Relaxed structures from a DFT study of these cases:
- MoCl5 adsorbed on a full inhibitor layer of ethanol (bound by EtOH → C2H5O* + ½ H2; 4.7 per nm²) on bare Cu(111)
- the reaction MoCl5 → MoCl4* + Cl* at a full inhibitor layer of ethanol (bound by EtOH → C2H5O* + ½ H2; 4.7 per nm²) on bare Cu(111)
- the reaction [C2H5O]* + MoCl5 → Cl* + [C2H5O]MoCl4* at a full inhibitor layer of ethanol (bound by EtOH → C2H5O* + ½ H2; 4.7 per nm²) on bare Cu(111)
- MoCl5 adsorbed on a full inhibitor layer of ethanol (bound by EtOH → C2H5O* + ½ H2; 4.7 per nm²), less one molecule per cell, on bare Cu(111)

They can include metastable forms and reference structures, such as a clean host or a free molecule. Learned potentials proposed many of the starting structures, and made any amorphous part.

A slab (C14Cl5Cu108H35MoO7, net moment 2.9 μB), relaxed in r2SCAN+rVV10 with the first 54 atoms held:
170
Lattice="13.0813 0 0 -6.5407 11.3288 0 0 0 25" pbc="T T F"
Cu 2.907 0 6
Cu 7.267 0 6
Cu 11.628 0 6
Cu 0.727 1.259 6
Cu 5.087 1.259 6
Cu 9.448 1.259 6
Cu -1.454 2.518 6
Cu 2.907 2.518 6
Cu 7.267 2.518 6
Cu 0.727 3.776 6
Cu 5.087 3.776 6
Cu 9.448 3.776 6
Cu -1.454 5.035 6
Cu 2.907 5.035 6
Cu 7.267 5.035 6
Cu -3.634 6.294 6
Cu 0.727 6.294 6
Cu 5.087 6.294 6
Cu -1.454 7.553 6
Cu 2.907 7.553 6
Cu 7.267 7.553 6
Cu -3.634 8.811 6
Cu 0.727 8.811 6
Cu 5.087 8.811 6
Cu -5.814 10.07 6
Cu -1.453 10.07 6
Cu 2.907 10.07 6
Cu 1.454 0 8.056
Cu 5.814 0 8.056
Cu 10.174 0 8.056
Cu -0.727 1.259 8.056
Cu 3.634 1.259 8.056
Cu 7.994 1.259 8.056
Cu 1.454 2.518 8.056
Cu 5.814 2.518 8.056
Cu 10.174 2.518 8.056
Cu -0.727 3.776 8.056
Cu 3.634 3.776 8.056
Cu 7.994 3.776 8.056
Cu -2.907 5.035 8.056
Cu 1.454 5.035 8.056
Cu 5.814 5.035 8.056
Cu -0.727 6.294 8.056
Cu 3.634 6.294 8.056
Cu 7.994 6.294 8.056
Cu -2.907 7.553 8.056
Cu 1.454 7.553 8.056
Cu 5.814 7.553 8.056
Cu -5.087 8.811 8.056
Cu -0.727 8.811 8.056
Cu 3.634 8.811 8.056
Cu -2.907 10.07 8.056
Cu 1.454 10.07 8.056
Cu 5.814 10.07 8.056
Cu 2.162 6.285 10.046
Cu 2.179 1.25 10.107
Cu 6.531 1.241 10.08
Cu 10.901 1.251 10.136
Cu -0.028 2.497 10.138
Cu 4.356 2.498 10.119
Cu 8.723 2.505 10.079
Cu 2.155 3.741 10.072
Cu 6.546 3.784 10.107
Cu 10.897 3.763 10.116
Cu 0.001 5.02 10.1
Cu 4.385 5.032 10.075
Cu 8.711 5.017 10.121
Cu -2.183 6.277 10.137
Cu 6.539 6.277 10.117
Cu -0.019 7.525 10.092
Cu 4.355 7.545 10.113
Cu 8.715 7.541 10.076
Cu -2.177 8.813 10.115
Cu 2.178 8.805 10.083
Cu -4.377 10.065 10.093
Cu -0.037 10.072 10.11
Cu 4.346 10.052 10.096
Cu 2.154 11.312 10.141
Cu 6.515 11.315 10.093
Cu 6.52 8.793 10.151
Cu -2.2 11.295 10.151
Cu 2.926 5.02 11.978
Cu 0.725 8.794 12.047
Cu 9.369 1.187 12.125
Cu 0.684 1.255 12.107
Cu 5.062 1.271 12.11
Cu 7.24 2.501 12.056
Cu 0.795 3.76 12.116
Cu 5.086 3.783 12.139
Cu 9.399 3.808 12.132
Cu -3.577 6.294 12.124
Cu 0.747 6.288 12.126
Cu 2.858 7.533 12.095
Cu 7.254 7.576 12.141
Cu -3.649 8.811 12.074
Cu 7.239 10.002 12.136
Cu 5.066 11.312 12.137
Cu 2.913 2.528 12.169
Cu 11.618 2.463 12.242
Cu 7.239 4.998 12.211
Cu -1.456 5.078 12.158
Cu 5.044 6.285 12.157
Cu -1.43 7.537 12.159
Cu 5.052 8.766 12.216
Cu 2.833 10.016 12.171
Cu -3.633 11.324 12.158
Cu 0.724 11.297 12.205
Cu -1.482 10.026 12.289
O 9.934 2.465 13.497
O -0.591 3.888 13.498
O 8.094 6.358 13.493
O -5.215 11.301 13.495
O 5.76 0.187 13.604
O 4.271 10.125 13.572
O -1.861 8.585 13.757
Cl 1.784 6.257 14.286
Cl 5.889 3.545 14.375
Cl 5.103 6.955 14.418
Cl 2.554 2.774 14.451
Mo 3.836 4.864 14.465
H -0.234 7.734 14.723
C 4.996 0.264 14.829
H 8.455 0.731 14.82
H 4.33 1.124 14.757
C 8.355 6.775 14.849
C -0.928 8.569 14.848
H -0.314 9.472 14.805
H 6.404 10.768 14.823
C -5.731 11.308 14.838
C 9.996 2.222 14.9
C -0.492 4.012 14.922
H -3.691 7.124 14.882
H 1.954 9.985 14.878
H -2.171 10.701 14.866
H -1.016 6.069 15.017
C 4.103 10.049 14.998
H 0.606 1.017 15.121
H 10.858 1.572 15.085
H -2.408 4.997 15.052
H 7.707 7.631 15.067
H 2.719 8.407 15.115
H 0.542 4.222 15.192
H 7.911 2.329 15.327
C 8.725 1.61 15.408
H -0.749 3.05 15.37
H 10.18 3.166 15.415
C -1.383 5.122 15.407
H 4.908 9.434 15.41
C 2.77 9.459 15.383
H -4.419 9.714 15.423
H 4.209 11.055 15.408
H 8.578 4.743 15.526
C -4.775 10.671 15.814
C 8.106 5.673 15.851
H 7.043 5.486 15.986
H -3.918 11.316 16.001
C 5.818 0.397 16.09
H 6.254 1.388 16.176
C -1.607 8.462 16.197
H 0.071 10.981 16.153
H -2.179 7.538 16.283
H -2.282 9.298 16.38
H 8.82 1.313 16.456
H -1.387 5.175 16.498
H 2.619 9.544 16.463
Cl 3.701 4.929 16.815
H 8.534 5.955 16.817
H -5.279 10.488 16.766
H 5.155 0.257 16.948
H -0.848 8.459 16.984

A slab (C14Cl5Cu108H35MoO7, net moment 2.9 μB), relaxed in r2SCAN+rVV10 with the first 54 atoms held:
170
Lattice="13.0813 0 0 -6.5407 11.3288 0 0 0 25" pbc="T T F"
Cu 2.907 0 6
Cu 7.267 0 6
Cu 11.628 0 6
Cu 0.727 1.259 6
Cu 5.087 1.259 6
Cu 9.448 1.259 6
Cu -1.454 2.518 6
Cu 2.907 2.518 6
Cu 7.267 2.518 6
Cu 0.727 3.776 6
Cu 5.087 3.776 6
Cu 9.448 3.776 6
Cu -1.454 5.035 6
Cu 2.907 5.035 6
Cu 7.267 5.035 6
Cu -3.634 6.294 6
Cu 0.727 6.294 6
Cu 5.087 6.294 6
Cu -1.454 7.553 6
Cu 2.907 7.553 6
Cu 7.267 7.553 6
Cu -3.634 8.811 6
Cu 0.727 8.811 6
Cu 5.087 8.811 6
Cu -5.814 10.07 6
Cu -1.453 10.07 6
Cu 2.907 10.07 6
Cu 1.454 0 8.056
Cu 5.814 0 8.056
Cu 10.174 0 8.056
Cu -0.727 1.259 8.056
Cu 3.634 1.259 8.056
Cu 7.994 1.259 8.056
Cu 1.454 2.518 8.056
Cu 5.814 2.518 8.056
Cu 10.174 2.518 8.056
Cu -0.727 3.776 8.056
Cu 3.634 3.776 8.056
Cu 7.994 3.776 8.056
Cu -2.907 5.035 8.056
Cu 1.454 5.035 8.056
Cu 5.814 5.035 8.056
Cu -0.727 6.294 8.056
Cu 3.634 6.294 8.056
Cu 7.994 6.294 8.056
Cu -2.907 7.553 8.056
Cu 1.454 7.553 8.056
Cu 5.814 7.553 8.056
Cu -5.087 8.811 8.056
Cu -0.727 8.811 8.056
Cu 3.634 8.811 8.056
Cu -2.907 10.07 8.056
Cu 1.454 10.07 8.056
Cu 5.814 10.07 8.056
Cu 2.18 1.247 10.107
Cu 10.896 1.241 10.111
Cu 6.54 1.254 10.102
Cu 0.003 2.502 10.112
Cu 4.347 2.503 10.13
Cu 8.713 2.506 10.075
Cu 2.145 3.745 10.084
Cu 6.541 3.761 10.139
Cu 10.89 3.772 10.091
Cu 0.004 5.013 10.131
Cu 4.388 5.024 10.079
Cu 8.71 5.01 10.093
Cu -2.18 6.276 10.121
Cu 2.159 6.292 10.05
Cu 6.539 6.277 10.121
Cu -0.017 7.528 10.09
Cu 4.347 7.543 10.121
Cu 8.707 7.551 10.087
Cu -2.185 8.82 10.115
Cu 2.186 8.803 10.097
Cu 4.353 10.044 10.1
Cu -4.371 10.053 10.101
Cu -0.035 10.074 10.111
Cu -2.193 11.303 10.135
Cu 2.159 11.303 10.133
Cu 6.524 11.313 10.093
Cu 6.519 8.782 10.158
Cu 2.913 5.025 11.967
Cu 11.61 0.014 12.131
Cu 9.418 1.237 12.108
Cu 0.689 1.262 12.117
Cu 5.061 1.28 12.113
Cu 11.607 2.459 12.098
Cu 9.471 3.767 12.118
Cu -3.607 6.277 12.071
Cu 0.724 6.289 12.139
Cu -1.447 7.533 12.127
Cu 2.849 7.53 12.131
Cu -3.647 8.793 12.126
Cu 0.725 8.8 12.051
Cu 7.234 9.998 12.127
Cu -3.615 11.325 12.13
Cu 2.897 2.534 12.173
Cu 7.245 2.488 12.152
Cu 0.774 3.769 12.202
Cu 5.08 3.786 12.184
Cu 7.25 4.986 12.163
Cu -1.484 5.074 12.176
Cu 5.042 6.282 12.154
Cu 7.261 7.569 12.194
Cu 5.056 8.765 12.217
Cu 2.845 10.034 12.19
Cu 0.73 11.283 12.19
Cu -1.47 10.021 12.27
O -0.811 3.72 13.479
O 8.087 6.208 13.496
O -5.122 11.28 13.465
O 5.721 0.157 13.602
O 8.728 2.521 13.557
O 4.339 10.166 13.55
O -2.091 8.575 13.706
Cl 1.72 6.569 14.29
Cl 2.326 2.995 14.424
Cl 5.088 7.054 14.395
Cl 5.659 3.616 14.467
Mo 3.701 5.045 14.475
H 9.145 4.943 14.712
C 8.76 5.967 14.746
H -0.815 7.31 14.732
C 4.957 0.266 14.822
H 7.974 1.073 14.792
H 4.349 1.175 14.77
H 9.724 1.265 14.848
C 8.778 1.813 14.808
H -3.464 6.646 14.782
C -1.233 8.316 14.835
H -0.383 9.013 14.792
H 7.129 9.118 14.821
H 11.086 2.91 14.937
C -1.003 3.357 14.855
H -4.193 9.252 14.923
H -2.267 10.741 14.855
C -5.222 11.14 14.886
C 4.34 10.247 14.981
H -0.261 2.593 15.108
H 2.194 10.326 15.093
H 0.364 0.244 15.204
H 2.118 0.396 15.348
C -5.133 9.685 15.273
H 4.556 11.284 15.263
H 2.881 8.721 15.39
H 5.154 9.626 15.365
H -1.59 5.321 15.498
C 3.023 9.788 15.559
C -0.876 4.542 15.779
H 0.131 4.958 15.752
H 7.022 5.496 15.947
C 8.648 2.687 16.034
H 7.72 3.256 16.026
C 7.888 6.157 15.963
H 7.533 7.182 16.047
C 5.814 0.315 16.064
H 6.366 1.252 16.121
H 9.481 3.383 16.135
H -0.024 10.808 16.105
C -1.912 8.417 16.187
H -2.714 7.687 16.297
H -2.324 9.405 16.38
H -5.189 9.567 16.359
H 2.997 9.972 16.636
H -1.09 4.235 16.806
Cl 3.495 5.15 16.817
H 5.17 0.262 16.945
H 8.645 2.043 16.919
H 8.48 5.924 16.854
H -1.165 8.208 16.958

A slab (C14Cu108H35O7), relaxed in r2SCAN+rVV10 with the first 54 atoms held:
164
Lattice="13.0813 0 0 -6.5407 11.3288 0 0 0 25" pbc="T T F"
Cu 2.907 0 6
Cu 7.267 0 6
Cu 11.628 0 6
Cu 0.727 1.259 6
Cu 5.087 1.259 6
Cu 9.448 1.259 6
Cu -1.454 2.518 6
Cu 2.907 2.518 6
Cu 7.267 2.518 6
Cu 0.727 3.776 6
Cu 5.087 3.776 6
Cu 9.448 3.776 6
Cu -1.454 5.035 6
Cu 2.907 5.035 6
Cu 7.267 5.035 6
Cu -3.634 6.294 6
Cu 0.727 6.294 6
Cu 5.087 6.294 6
Cu -1.454 7.553 6
Cu 2.907 7.553 6
Cu 7.267 7.553 6
Cu -3.634 8.811 6
Cu 0.727 8.811 6
Cu 5.087 8.811 6
Cu -5.814 10.07 6
Cu -1.453 10.07 6
Cu 2.907 10.07 6
Cu 1.454 0 8.056
Cu 5.814 0 8.056
Cu 10.174 0 8.056
Cu -0.727 1.259 8.056
Cu 3.634 1.259 8.056
Cu 7.994 1.259 8.056
Cu 1.454 2.518 8.056
Cu 5.814 2.518 8.056
Cu 10.174 2.518 8.056
Cu -0.727 3.776 8.056
Cu 3.634 3.776 8.056
Cu 7.994 3.776 8.056
Cu -2.907 5.035 8.056
Cu 1.454 5.035 8.056
Cu 5.814 5.035 8.056
Cu -0.727 6.294 8.056
Cu 3.634 6.294 8.056
Cu 7.994 6.294 8.056
Cu -2.907 7.553 8.056
Cu 1.454 7.553 8.056
Cu 5.814 7.553 8.056
Cu -5.087 8.811 8.056
Cu -0.727 8.811 8.056
Cu 3.634 8.811 8.056
Cu -2.907 10.07 8.056
Cu 1.454 10.07 8.056
Cu 5.814 10.07 8.056
Cu 2.177 1.246 10.081
Cu 6.552 1.248 10.11
Cu 10.901 1.249 10.12
Cu -0.003 2.511 10.104
Cu 4.363 2.489 10.078
Cu 8.709 2.511 10.084
Cu 2.157 3.776 10.091
Cu 6.544 3.765 10.138
Cu 10.889 3.772 10.113
Cu -0.022 5.021 10.087
Cu 4.354 5.022 10.061
Cu 8.715 5.021 10.127
Cu 2.173 6.279 10.069
Cu 6.54 6.274 10.09
Cu -0.025 7.537 10.08
Cu 8.71 7.529 10.087
Cu 4.362 7.551 10.096
Cu -2.175 8.815 10.123
Cu 2.183 8.805 10.085
Cu 6.532 8.802 10.147
Cu -4.373 10.065 10.092
Cu -0.028 10.067 10.124
Cu 4.352 10.058 10.093
Cu -2.18 11.298 10.15
Cu 2.161 11.302 10.131
Cu 6.525 11.32 10.102
Cu -2.189 6.283 10.163
Cu 2.923 0.012 12.127
Cu 11.619 0.011 12.139
Cu 9.415 1.219 12.094
Cu 0.719 1.304 12.105
Cu 5.041 1.335 12.118
Cu 11.625 2.458 12.138
Cu 2.912 2.559 12.081
Cu 0.793 3.803 12.13
Cu 5.044 3.785 12.117
Cu 9.457 3.782 12.139
Cu 2.91 5.034 12.127
Cu 0.755 6.295 12.085
Cu 5.03 6.262 12.092
Cu 2.886 7.499 12.111
Cu 7.218 7.563 12.147
Cu -3.669 8.794 12.063
Cu 0.755 8.761 12.07
Cu 7.224 2.513 12.182
Cu 7.178 4.98 12.18
Cu -1.446 5.067 12.197
Cu -3.593 6.279 12.171
Cu -1.436 7.524 12.177
Cu 5.054 8.734 12.179
Cu 2.852 10.016 12.17
Cu 7.235 10.004 12.155
Cu 0.74 11.284 12.197
Cu -1.49 10.015 12.294
O 1.405 0.028 13.474
O -0.676 3.693 13.522
O 7.975 6.278 13.49
O 4.368 10.08 13.539
O 5.746 0.19 13.564
O 8.9 2.479 13.565
O -1.797 8.615 13.78
H 10.553 1.859 14.628
H -0.143 7.688 14.623
H 4.473 1.241 14.797
C 9.501 2.13 14.806
C 1.372 0.056 14.895
C 5.234 0.451 14.87
H 0.653 2.905 14.883
C -0.216 3.577 14.869
H 0.973 5.373 14.854
C 7.901 6.44 14.903
H 5.931 7.314 14.89
H 3.335 8.036 14.946
C -0.878 8.471 14.858
H -0.306 9.4 14.985
H 2.224 9.408 15.018
H -3.903 9.659 15.04
C 4.304 9.963 14.955
H 5.946 5.56 15.1
H 7.449 9.309 15.133
H 0.376 0.389 15.217
H 2.102 0.795 15.248
H 9 1.238 15.2
H 8.432 7.359 15.168
H -1.807 10.878 15.241
H 5.269 9.593 15.321
H 6.796 1.803 15.433
H 9.951 4.14 15.404
C 0.153 4.929 15.429
H -0.706 5.6 15.378
H 8.426 5.607 15.373
C 6.464 6.485 15.369
C 3.188 9.032 15.375
C -4.856 10.014 15.442
H 4.15 10.961 15.382
H -1.003 3.114 15.473
C 6.334 0.887 15.806
C 9.42 3.267 15.795
H 7.103 0.114 15.88
H 8.379 3.541 15.976
H -2.223 7.234 15.996
C -1.603 8.122 16.142
H 0.466 4.842 16.473
H 6.412 6.615 16.453
H -2.255 8.937 16.463
H 3.148 8.94 16.464
H -4.803 10.02 16.534
H 5.934 1.074 16.806
H 9.87 2.983 16.751
H -0.888 7.919 16.943

A slab (C14Cu108H35O7), relaxed in r2SCAN+rVV10 with the first 54 atoms held:
164
Lattice="13.0813 0 0 -6.5407 11.3288 0 0 0 25" pbc="T T F"
Cu 2.907 0 6
Cu 7.267 0 6
Cu 11.628 0 6
Cu 0.727 1.259 6
Cu 5.087 1.259 6
Cu 9.448 1.259 6
Cu -1.454 2.518 6
Cu 2.907 2.518 6
Cu 7.267 2.518 6
Cu 0.727 3.776 6
Cu 5.087 3.776 6
Cu 9.448 3.776 6
Cu -1.454 5.035 6
Cu 2.907 5.035 6
Cu 7.267 5.035 6
Cu -3.634 6.294 6
Cu 0.727 6.294 6
Cu 5.087 6.294 6
Cu -1.454 7.553 6
Cu 2.907 7.553 6
Cu 7.267 7.553 6
Cu -3.634 8.811 6
Cu 0.727 8.811 6
Cu 5.087 8.811 6
Cu -5.814 10.07 6
Cu -1.453 10.07 6
Cu 2.907 10.07 6
Cu 1.454 0 8.056
Cu 5.814 0 8.056
Cu 10.174 0 8.056
Cu -0.727 1.259 8.056
Cu 3.634 1.259 8.056
Cu 7.994 1.259 8.056
Cu 1.454 2.518 8.056
Cu 5.814 2.518 8.056
Cu 10.174 2.518 8.056
Cu -0.727 3.776 8.056
Cu 3.634 3.776 8.056
Cu 7.994 3.776 8.056
Cu -2.907 5.035 8.056
Cu 1.454 5.035 8.056
Cu 5.814 5.035 8.056
Cu -0.727 6.294 8.056
Cu 3.634 6.294 8.056
Cu 7.994 6.294 8.056
Cu -2.907 7.553 8.056
Cu 1.454 7.553 8.056
Cu 5.814 7.553 8.056
Cu -5.087 8.811 8.056
Cu -0.727 8.811 8.056
Cu 3.634 8.811 8.056
Cu -2.907 10.07 8.056
Cu 1.454 10.07 8.056
Cu 5.814 10.07 8.056
Cu 2.172 1.246 10.077
Cu 10.907 1.247 10.146
Cu 6.544 1.251 10.109
Cu -0.005 2.509 10.123
Cu 4.363 2.487 10.091
Cu 8.711 2.497 10.083
Cu 2.15 3.772 10.1
Cu 6.541 3.769 10.127
Cu 10.89 3.762 10.102
Cu -0.017 5.014 10.091
Cu 4.35 5.017 10.055
Cu 8.71 5.029 10.118
Cu -2.196 6.28 10.146
Cu 2.172 6.279 10.069
Cu 6.539 6.279 10.077
Cu -0.032 7.534 10.09
Cu 8.723 7.547 10.093
Cu 4.362 7.552 10.08
Cu -2.178 8.818 10.125
Cu 2.186 8.811 10.088
Cu 6.54 8.811 10.138
Cu -4.365 10.052 10.123
Cu -0.019 10.06 10.097
Cu 4.353 10.066 10.092
Cu -2.179 11.314 10.137
Cu 2.179 11.306 10.137
Cu 6.528 11.316 10.112
Cu 2.944 0.035 12.115
Cu 9.452 1.216 12.146
Cu 0.716 1.278 12.116
Cu 2.913 2.562 12.087
Cu 5.035 3.796 12.121
Cu 9.448 3.786 12.102
Cu 2.905 5.037 12.119
Cu 0.75 6.294 12.089
Cu 5.023 6.267 12.065
Cu 2.886 7.498 12.099
Cu 7.237 7.566 12.107
Cu 5.073 8.742 12.129
Cu -3.659 8.805 12.149
Cu 0.751 8.755 12.079
Cu 0.782 11.283 12.133
Cu 5.04 1.354 12.177
Cu 7.205 2.538 12.158
Cu 11.617 2.458 12.169
Cu 0.8 3.788 12.174
Cu 7.167 5.007 12.169
Cu -1.467 5.065 12.155
Cu 9.45 6.263 12.162
Cu -1.401 7.52 12.183
Cu -1.448 10.026 12.196
Cu 2.867 10.001 12.195
Cu 7.255 10.02 12.187
Cu 5.09 11.312 12.181
O 1.542 0.101 13.53
O 5.854 0.08 13.481
O 8.729 2.529 13.511
O -0.714 3.791 13.518
O 7.793 6.295 13.561
O -2.394 8.438 13.642
O 4.367 9.953 13.576
H 6.074 6.789 14.587
H 3.834 7.483 14.616
C 1.778 0.625 14.836
H 10.748 1.439 14.841
H 1.937 1.711 14.753
H 0.308 5.927 14.791
C 7.137 6.595 14.793
H -3.192 6.927 14.804
C 5.961 0.111 14.897
C 8.956 2.614 14.913
C -0.629 3.99 14.926
C -2.58 7.833 14.914
C 4.524 9.509 14.92
H 1.445 4.583 14.955
H 1.219 10.283 14.954
H 9.45 3.568 15.131
H 2.564 8.61 15.094
H 5.571 9.215 15.065
H -0.257 9.323 15.084
H 2.704 0.19 15.228
H 9.286 0.513 15.185
H 6.44 1.054 15.188
H 7.563 7.52 15.198
H 4.95 0.11 15.322
H -0.314 0.663 15.307
H -1.596 4.369 15.282
C 0.473 4.962 15.284
H -1.602 7.516 15.303
C 3.612 8.347 15.252
C 9.799 1.456 15.385
H 7.991 2.623 15.431
H -0.452 3.019 15.404
H 6.825 4.557 15.371
H -4.153 9.193 15.432
C 0.218 10.257 15.393
H 4.326 10.351 15.594
C 0.622 0.325 15.759
C 7.258 5.468 15.789
C -3.238 8.797 15.877
H -6.001 10.582 15.943
H 8.303 5.277 16.04
H -2.577 9.636 16.1
H 3.742 8.047 16.296
H 0.506 5.127 16.364
H 10.006 1.526 16.457
H 0.313 10.267 16.482
H 0.751 0.832 16.719
H 6.72 5.718 16.707
H -3.492 8.298 16.816

A slab (C14Cl5Cu108H35MoO7, net moment 2.8 μB), relaxed in r2SCAN+rVV10 with the first 54 atoms held:
170
Lattice="13.0813 0 0 -6.5407 11.3288 0 0 0 25" pbc="T T F"
Cu 2.907 0 6
Cu 7.267 0 6
Cu 11.628 0 6
Cu 0.727 1.259 6
Cu 5.087 1.259 6
Cu 9.448 1.259 6
Cu -1.454 2.518 6
Cu 2.907 2.518 6
Cu 7.267 2.518 6
Cu 0.727 3.776 6
Cu 5.087 3.776 6
Cu 9.448 3.776 6
Cu -1.454 5.035 6
Cu 2.907 5.035 6
Cu 7.267 5.035 6
Cu -3.634 6.294 6
Cu 0.727 6.294 6
Cu 5.087 6.294 6
Cu -1.454 7.553 6
Cu 2.907 7.553 6
Cu 7.267 7.553 6
Cu -3.634 8.811 6
Cu 0.727 8.811 6
Cu 5.087 8.811 6
Cu -5.814 10.07 6
Cu -1.453 10.07 6
Cu 2.907 10.07 6
Cu 1.454 0 8.056
Cu 5.814 0 8.056
Cu 10.174 0 8.056
Cu -0.727 1.259 8.056
Cu 3.634 1.259 8.056
Cu 7.994 1.259 8.056
Cu 1.454 2.518 8.056
Cu 5.814 2.518 8.056
Cu 10.174 2.518 8.056
Cu -0.727 3.776 8.056
Cu 3.634 3.776 8.056
Cu 7.994 3.776 8.056
Cu -2.907 5.035 8.056
Cu 1.454 5.035 8.056
Cu 5.814 5.035 8.056
Cu -0.727 6.294 8.056
Cu 3.634 6.294 8.056
Cu 7.994 6.294 8.056
Cu -2.907 7.553 8.056
Cu 1.454 7.553 8.056
Cu 5.814 7.553 8.056
Cu -5.087 8.811 8.056
Cu -0.727 8.811 8.056
Cu 3.634 8.811 8.056
Cu -2.907 10.07 8.056
Cu 1.454 10.07 8.056
Cu 5.814 10.07 8.056
Cu 6.526 1.234 10.081
Cu 2.181 1.253 10.111
Cu 10.908 1.254 10.128
Cu -0.018 2.502 10.128
Cu 4.349 2.487 10.11
Cu 8.729 2.502 10.079
Cu 2.16 3.746 10.106
Cu -2.175 3.77 10.114
Cu 6.545 3.773 10.08
Cu -0.003 5.03 10.096
Cu 4.367 5.034 10.072
Cu 8.715 5.015 10.103
Cu -2.181 6.271 10.131
Cu 2.171 6.276 10.072
Cu 6.529 6.275 10.104
Cu -0.018 7.548 10.085
Cu 4.346 7.547 10.118
Cu 8.714 7.547 10.088
Cu -2.189 8.825 10.113
Cu 2.177 8.808 10.099
Cu 6.522 8.794 10.13
Cu -4.369 10.05 10.107
Cu -0.025 10.053 10.144
Cu 4.346 10.058 10.093
Cu -2.196 11.3 10.141
Cu 6.524 11.321 10.09
Cu 2.157 11.312 10.155
Cu 7.253 2.491 12.045
Cu 11.63 0 12.133
Cu 9.394 1.2 12.138
Cu 0.698 1.295 12.117
Cu 5.053 1.278 12.125
Cu 0.76 3.779 12.126
Cu 5.09 3.773 12.073
Cu 9.423 3.803 12.122
Cu 2.927 5.002 12.081
Cu 7.239 4.972 12.145
Cu -3.585 6.272 12.112
Cu 0.721 6.263 12.09
Cu 2.898 7.518 12.114
Cu -1.465 7.573 12.11
Cu 7.226 7.574 12.128
Cu 0.724 8.812 12.12
Cu 7.233 10.006 12.11
Cu -3.626 11.322 12.139
Cu -1.42 2.504 12.206
Cu 2.913 2.536 12.214
Cu -1.454 5.103 12.198
Cu 5.044 6.267 12.151
Cu -3.668 8.785 12.153
Cu 5.063 8.774 12.181
Cu 2.872 10.043 12.183
Cu 0.756 11.312 12.217
Cu -1.469 10.025 12.269
O 8.024 6.293 13.434
O 10.064 2.477 13.472
O -5.184 11.312 13.451
O 5.791 0.11 13.551
O -0.549 4.032 13.607
O 4.352 10.108 13.571
O -2.354 8.654 13.692
Cl 1.375 7.463 13.959
Cl 6.128 3.625 14.328
Cl 4.948 6.937 14.393
Mo 3.989 4.694 14.468
Cl 3.037 2.469 14.556
H -2.163 6.852 14.679
H 7.123 9.106 14.725
H 1.147 4.29 14.753
H 9.929 5.158 14.785
C -1.896 7.903 14.828
H -0.807 7.947 14.824
C 5.418 0.173 14.935
H 11.251 1.692 14.946
C 10.331 2.282 14.856
C 0.102 4.009 14.889
C 8.147 6.338 14.856
C -5.435 11.188 14.854
H 8.972 0.656 14.965
H -4.25 9.442 14.993
C 4.417 10.114 15.01
H -2.136 11.094 15.019
H 0.093 0.224 15.053
H 8.582 7.304 15.106
H 5.375 1.225 15.225
H 0.099 2.97 15.24
H 8.484 4.259 15.25
H 2.29 9.867 15.166
H 10.529 3.248 15.316
H 7.15 6.292 15.295
H 5.301 9.553 15.314
C -5.257 9.753 15.262
H 4.555 11.147 15.329
H 1.804 0.504 15.392
C 9.002 5.209 15.359
C 9.174 1.578 15.51
H 8.269 2.188 15.478
H -0.017 9.73 15.49
H -0.376 5.969 15.627
H 3.201 8.446 15.672
C 3.193 9.532 15.674
C -0.158 10.759 15.822
H 0.807 11.254 15.836
C -0.487 4.929 15.929
H -1.535 4.727 16.138
C -2.369 8.352 16.202
H -2.313 9.433 16.317
H -5.401 9.614 16.337
H 9.25 5.352 16.414
H -3.381 8.038 16.446
Cl 2.966 5.295 16.477
H 9.391 1.33 16.552
H 3.144 9.874 16.712
H -0.535 10.742 16.848
H 0.077 4.796 16.855
H -1.698 7.906 16.942
